Relaxed point defects in Ba2V2O7 (P-1)

Each is one defect in a periodic cell, named by the atoms that it adds and removes. Nearby atoms may have rearranged, and its site needn't be the most stable one. Unless it was free, the lattice is the bulk crystal's, which may come from another functional.

La in place of one Ba atom (Ba15LaO56V16, charge +1), relaxed in r2SCAN:
88
Lattice="7.2867 -7.3392 -0.0006 7.3867 7.347 -0.0132 0.5719 2.1828 13.3827" pbc="T T T"
O 5.139 0.592 0.289
O 12.476 0.588 0.284
O 7.314 -2.295 0.577
O 10.282 2.442 0.6
O 2.955 2.463 0.629
O 7.361 5.054 0.593
V 8.54 -1.221 1.052
V 8.583 6.117 1.12
V 4.213 1.675 1.417
V 11.543 1.676 1.403
Ba 4.979 -1.785 1.903
Ba 12.309 -1.803 1.875
O 7.839 -0.015 1.987
Ba 8.017 -4.576 2.114
O 9.568 -2.119 2.06
O 0.483 -0.036 2.076
Ba 8.08 2.759 2.101
O 9.598 5.198 2.128
O 5.188 -4.556 2.2
O 5.264 2.78 2.192
O 3.596 0.669 2.631
O 10.913 0.674 2.616
O 6.799 -2.599 3.986
O 6.833 4.704 4.035
O 9.683 -3.984 4.456
O 9.748 3.286 4.513
Ba 9.2 -1.103 4.562
O 11.929 -1.125 4.617
O 7.659 1.553 4.646
Ba 9.234 6.236 4.605
O 7.557 -5.678 4.693
O 4.61 -1.141 4.672
Ba 4.942 1.733 4.788
Ba 12.239 1.741 4.778
V 5.869 -2.086 5.314
V 5.867 5.262 5.316
V 8.823 -4.942 5.537
V 8.837 2.345 5.56
O 2.597 1.148 6.016
O 5.29 -3.395 6.191
O 9.896 1.133 6.167
O 5.225 3.981 6.188
O 6.984 -1.069 6.342
O 6.925 6.298 6.39
O 8.194 3.338 6.944
O 8.305 -3.964 6.991
O 10.032 5.516 7.215
O 9.966 -1.584 7.417
O 5.486 1.105 7.415
O 12.545 1.088 7.425
V 6.553 -0.149 7.837
V 6.383 7.201 7.861
V 9.342 4.227 8.034
V 9.35 -3.012 8.122
La 10.408 0.488 8.546
Ba 3.05 0.44 8.574
O 10.509 3.123 8.643
O 7.91 0.508 8.656
O 3.295 3.345 8.745
O 7.65 7.927 8.7
Ba 5.998 -4.01 8.777
Ba 6.01 3.379 8.791
O 5.681 -1.114 8.902
O 5.48 6.252 8.921
O 8.367 -2.624 9.44
O 8.444 4.784 9.362
O 11.608 1.501 10.576
O 4.298 1.523 10.755
O 10.023 -0.593 10.93
O 10.065 6.723 11.146
O 5.611 -3.038 11.263
Ba 7.187 -0.593 11.272
O 7.375 2.208 11.28
O 14.727 2.192 11.314
O 5.676 4.346 11.282
Ba 7.26 6.753 11.279
Ba 2.917 3.93 11.499
Ba 10.242 3.969 11.461
V 11.01 0.499 11.82
V 3.696 0.497 11.962
V 6.638 -3.951 12.266
V 6.69 3.394 12.257
O 12.253 -0.254 12.643
O 4.965 -0.272 12.743
O 7.865 -2.887 12.779
O 7.932 4.437 12.776
O 10.043 1.529 12.945
O 2.745 1.556 13.091

La in place of one Ba atom (Ba15LaO56V16, charge -1, atomic moments summing to 1.8 μB), loosely relaxed in r2SCAN:
88
Lattice="7.2867 -7.3392 -0.0006 7.3867 7.347 -0.0132 0.5719 2.1828 13.3827" pbc="T T T"
O 5.129 0.599 0.277
O 12.484 0.615 0.305
O 7.322 -2.31 0.576
O 2.942 2.465 0.633
O 10.293 2.475 0.591
O 7.391 5.052 0.603
V 8.54 -1.215 1.059
V 8.601 6.127 1.124
V 4.211 1.681 1.409
V 11.537 1.702 1.414
Ba 12.299 -1.781 1.839
Ba 5.014 -1.76 1.906
O 7.789 -0.001 1.958
Ba 8.01 -4.555 2.122
O 9.562 -2.101 2.099
O 0.485 -0.013 2.051
Ba 8.09 2.751 2.113
O 9.622 5.219 2.138
O 5.189 -4.535 2.213
O 5.262 2.789 2.18
O 3.609 0.673 2.625
O 10.882 0.711 2.616
O 6.816 -2.587 3.986
O 6.848 4.712 3.975
O 9.684 -4.018 4.451
O 11.912 -1.114 4.547
O 9.742 3.271 4.511
Ba 9.212 -1.134 4.616
O 7.615 1.539 4.64
Ba 9.231 6.165 4.648
O 7.54 -5.69 4.671
O 4.616 -1.14 4.656
Ba 4.927 1.746 4.797
Ba 12.215 1.694 4.843
V 5.877 -2.08 5.312
V 5.871 5.279 5.261
V 8.808 -4.976 5.527
V 8.815 2.318 5.559
O 2.582 1.108 6.004
O 5.295 -3.388 6.186
O 9.871 1.079 6.162
O 5.218 3.995 6.157
O 6.973 -1.063 6.345
O 6.899 6.306 6.297
O 8.292 -3.988 6.969
O 8.212 3.321 6.971
O 10.026 5.521 7.217
O 9.926 -1.615 7.392
O 5.496 1.138 7.411
O 12.512 1.094 7.437
V 6.558 -0.126 7.846
V 6.441 7.176 7.901
V 9.32 -3.035 8.115
V 9.335 4.229 8.05
Ba 3.06 0.434 8.576
La 10.509 0.463 8.569
O 7.913 0.505 8.666
O 10.519 3.158 8.673
O 3.277 3.329 8.744
Ba 5.975 3.463 8.722
O 7.737 7.988 8.696
Ba 5.979 -4.079 8.785
O 5.67 -1.084 8.91
O 5.425 6.239 8.941
O 8.329 -2.665 9.435
O 8.419 4.787 9.377
O 11.595 1.512 10.557
O 4.294 1.529 10.759
O 9.992 -0.615 10.902
Ba 7.231 -0.579 11.245
O 10.082 6.712 11.168
O 5.619 -3.042 11.27
O 7.401 2.204 11.3
O 5.672 4.327 11.264
Ba 7.237 6.768 11.262
O 14.751 2.194 11.365
Ba 10.234 3.879 11.454
Ba 2.918 3.964 11.484
V 11.027 0.459 11.839
V 3.708 0.498 11.967
V 6.693 3.395 12.249
V 6.646 -3.938 12.284
O 12.314 -0.251 12.689
O 4.992 -0.249 12.747
O 7.872 -2.87 12.791
O 7.921 4.45 12.771
O 10.052 1.538 13.001
O 2.761 1.566 13.097

La in place of one Ba atom (Ba15LaO56V16, charge -2, atomic moments summing to 2.8 μB), loosely relaxed in r2SCAN:
88
Lattice="7.2867 -7.3392 -0.0006 7.3867 7.347 -0.0132 0.5719 2.1828 13.3827" pbc="T T T"
O 5.128 0.606 0.278
O 12.488 0.622 0.317
O 7.328 -2.311 0.575
O 2.938 2.47 0.637
O 10.291 2.478 0.589
O 7.397 5.056 0.608
V 8.546 -1.21 1.058
V 8.605 6.135 1.127
V 4.21 1.687 1.412
V 11.534 1.709 1.419
Ba 12.293 -1.78 1.829
Ba 5.024 -1.754 1.9
O 7.781 0.012 1.939
O 0.494 0.004 2.046
Ba 8.011 -4.537 2.131
O 9.565 -2.091 2.112
Ba 8.091 2.753 2.122
O 9.629 5.225 2.14
O 5.186 -4.527 2.217
O 5.261 2.794 2.183
O 3.611 0.673 2.625
O 10.88 0.72 2.622
O 6.832 -2.578 3.972
O 6.861 4.722 3.958
O 9.691 -4.017 4.452
O 11.909 -1.123 4.54
O 9.755 3.281 4.511
O 4.608 -1.147 4.636
Ba 9.216 -1.129 4.635
O 7.612 1.526 4.627
O 7.53 -5.676 4.667
Ba 9.238 6.149 4.661
Ba 4.935 1.721 4.809
Ba 12.201 1.685 4.868
V 5.877 5.275 5.248
V 5.88 -2.08 5.297
V 8.807 -4.976 5.525
V 8.809 2.324 5.548
O 2.579 1.1 6
O 5.232 3.985 6.145
O 5.304 -3.389 6.182
O 9.864 1.073 6.174
O 6.953 -1.057 6.328
O 6.888 6.307 6.284
O 8.299 -3.993 6.971
O 8.217 3.327 6.978
O 10.006 5.542 7.222
O 9.918 -1.616 7.392
O 5.478 1.14 7.415
O 12.513 1.089 7.437
V 6.558 -0.131 7.856
V 6.444 7.168 7.906
V 9.316 -3.036 8.125
V 9.326 4.239 8.058
Ba 3.067 0.441 8.57
La 10.504 0.467 8.572
O 7.923 0.511 8.671
O 10.521 3.177 8.667
Ba 5.977 3.464 8.711
O 7.743 7.981 8.697
Ba 5.954 -4.086 8.779
O 3.283 3.329 8.752
O 5.653 -1.086 8.923
O 5.43 6.222 8.94
O 8.309 -2.675 9.441
O 8.41 4.787 9.392
O 11.568 1.518 10.537
O 4.294 1.533 10.761
O 9.984 -0.631 10.869
Ba 7.247 -0.584 11.242
O 10.09 6.706 11.169
O 5.615 -3.047 11.277
O 7.406 2.194 11.308
O 5.674 4.321 11.259
Ba 7.234 6.763 11.26
O 14.748 2.183 11.378
Ba 10.233 3.851 11.454
Ba 2.925 3.979 11.476
V 11.033 0.434 11.835
V 3.712 0.497 11.967
V 6.694 3.392 12.247
V 6.647 -3.941 12.289
O 12.333 -0.259 12.703
O 5.001 -0.244 12.747
O 7.875 -2.874 12.793
O 7.921 4.45 12.769
O 10.056 1.536 13.012
O 2.763 1.565 13.096

La in place of one Ba atom (Ba15LaO56V16, atomic moments summing to 0.9 μB), loosely relaxed in r2SCAN:
88
Lattice="7.2867 -7.3392 -0.0006 7.3867 7.347 -0.0132 0.5719 2.1828 13.3827" pbc="T T T"
O 5.131 0.593 0.277
O 12.465 0.604 0.284
O 7.322 -2.305 0.573
O 2.943 2.463 0.614
O 10.28 2.47 0.592
O 7.376 5.04 0.587
V 8.54 -1.225 1.058
V 8.585 6.112 1.118
V 4.206 1.679 1.402
V 11.53 1.693 1.405
Ba 4.988 -1.773 1.902
Ba 12.319 -1.778 1.865
O 0.46 -0.035 2.047
O 7.814 -0.018 1.97
Ba 8.011 -4.58 2.108
O 9.566 -2.117 2.075
Ba 8.078 2.753 2.113
O 9.601 5.203 2.135
O 5.186 -4.549 2.202
O 5.255 2.79 2.172
O 3.592 0.677 2.618
O 10.881 0.696 2.606
O 6.809 -2.594 3.975
O 6.839 4.699 3.984
O 9.686 -4.011 4.443
O 9.738 3.258 4.515
Ba 9.215 -1.144 4.598
O 11.915 -1.115 4.551
Ba 9.22 6.184 4.638
O 7.556 -5.694 4.666
O 4.614 -1.139 4.656
O 7.631 1.55 4.654
Ba 12.236 1.688 4.823
Ba 4.928 1.752 4.788
V 5.875 -2.082 5.304
V 5.868 5.273 5.27
V 8.814 -4.964 5.523
V 8.833 2.31 5.566
O 2.586 1.127 6.007
O 5.29 -3.391 6.173
O 9.887 1.085 6.155
O 5.209 3.996 6.167
O 6.986 -1.074 6.341
O 6.898 6.299 6.305
O 8.293 -3.968 6.962
O 8.22 3.308 6.962
O 10.053 5.49 7.216
O 9.949 -1.613 7.388
O 5.522 1.134 7.408
O 12.503 1.092 7.433
V 6.576 -0.134 7.835
V 6.43 7.174 7.901
V 9.355 4.21 8.047
V 9.332 -3.027 8.106
La 10.519 0.449 8.528
Ba 3.062 0.426 8.568
O 7.94 0.481 8.656
O 10.523 3.127 8.686
O 3.28 3.329 8.728
Ba 5.979 3.465 8.721
O 7.725 7.98 8.691
Ba 5.999 -4.058 8.752
O 5.685 -1.089 8.9
O 5.393 6.26 8.943
O 8.36 -2.644 9.435
O 8.435 4.793 9.355
O 11.631 1.489 10.613
O 4.288 1.52 10.758
O 10.035 -0.619 10.97
O 5.61 -3.048 11.248
Ba 7.204 -0.587 11.245
O 10.073 6.707 11.157
O 7.393 2.199 11.296
O 14.743 2.19 11.349
O 5.669 4.331 11.265
Ba 7.25 6.761 11.257
Ba 2.909 3.92 11.49
Ba 10.233 3.939 11.458
V 11.022 0.482 11.843
V 3.701 0.488 11.964
V 6.688 3.392 12.246
V 6.634 -3.944 12.269
O 4.983 -0.266 12.74
O 12.269 -0.271 12.664
O 7.858 -2.874 12.778
O 7.92 4.444 12.769
O 10.06 1.523 12.967
O 2.753 1.551 13.095
